Relaxed structures from a DFT study of the reaction SiH* → H* + Si* on Mo(110) precovered with 10.7 O per nm²

They can include metastable forms and reference structures, such as a clean host or a free molecule. Learned potentials proposed many of the starting structures, and made any amorphous part.

A slab (Mo64O12), relaxed in rev-vdW-DF2 with the first 32 atoms held:
76
Lattice="10.9074 0 0 -3.6358 10.2836 0 0 0 22.5" pbc="T T F"
Mo 0 0 6
Mo 2.727 0 6
Mo 5.454 0 6
Mo 8.181 0 6
Mo -0.909 2.571 6
Mo 1.818 2.571 6
Mo 4.545 2.571 6
Mo 7.272 2.571 6
Mo -1.818 5.142 6
Mo 0.909 5.142 6
Mo 3.636 5.142 6
Mo 6.363 5.142 6
Mo -2.727 7.713 6
Mo 0 7.713 6
Mo 2.727 7.713 6
Mo 5.454 7.713 6
Mo 0.909 1.285 8.226
Mo 3.636 1.285 8.226
Mo 6.363 1.285 8.226
Mo 9.089 1.285 8.226
Mo 0 3.856 8.226
Mo 2.727 3.856 8.226
Mo 5.454 3.856 8.226
Mo 8.181 3.856 8.226
Mo -0.909 6.427 8.226
Mo 1.818 6.427 8.226
Mo 4.545 6.427 8.226
Mo 7.272 6.427 8.226
Mo -1.818 8.998 8.226
Mo 0.909 8.998 8.226
Mo 3.636 8.998 8.226
Mo 6.363 8.998 8.226
Mo 6.39 5.133 10.449
Mo -2.699 7.678 10.429
Mo 5.456 7.721 10.446
Mo 7.272 10.277 10.448
Mo 7.32 2.547 10.473
Mo -0.911 2.574 10.471
Mo 1.833 2.567 10.482
Mo 4.577 2.55 10.495
Mo -1.792 5.127 10.458
Mo 0.911 5.142 10.477
Mo 3.654 5.136 10.465
Mo 0.014 7.694 10.479
Mo 2.745 7.707 10.483
Mo 1.855 10.246 10.487
Mo -0.897 10.263 10.481
Mo 4.572 10.272 10.47
Mo 0.984 1.324 12.64
Mo 5.505 3.735 12.648
Mo 4.599 6.268 12.628
Mo 7.255 6.425 12.573
Mo 6.459 8.932 12.555
Mo 6.472 1.138 12.705
Mo 3.767 1.222 12.734
Mo 2.784 3.793 12.741
Mo 0.066 3.884 12.72
Mo 8.196 3.852 12.724
Mo 1.864 6.331 12.721
Mo 1.004 8.925 12.719
Mo -1.784 9.061 12.669
Mo 9.278 1.288 12.793
Mo -0.919 6.474 12.75
Mo 3.731 8.855 12.799
O 6.825 2.799 13.842
O 5.139 9.893 13.82
O 5.089 0.279 13.91
O 2.261 0.391 13.858
O 1.357 2.896 13.897
O 4.141 2.88 13.896
O 9.55 2.894 13.903
O 3.265 5.441 13.889
O 0.414 5.523 13.922
O 8.489 5.552 13.853
O 2.358 7.981 13.907
O -0.506 8.125 13.886
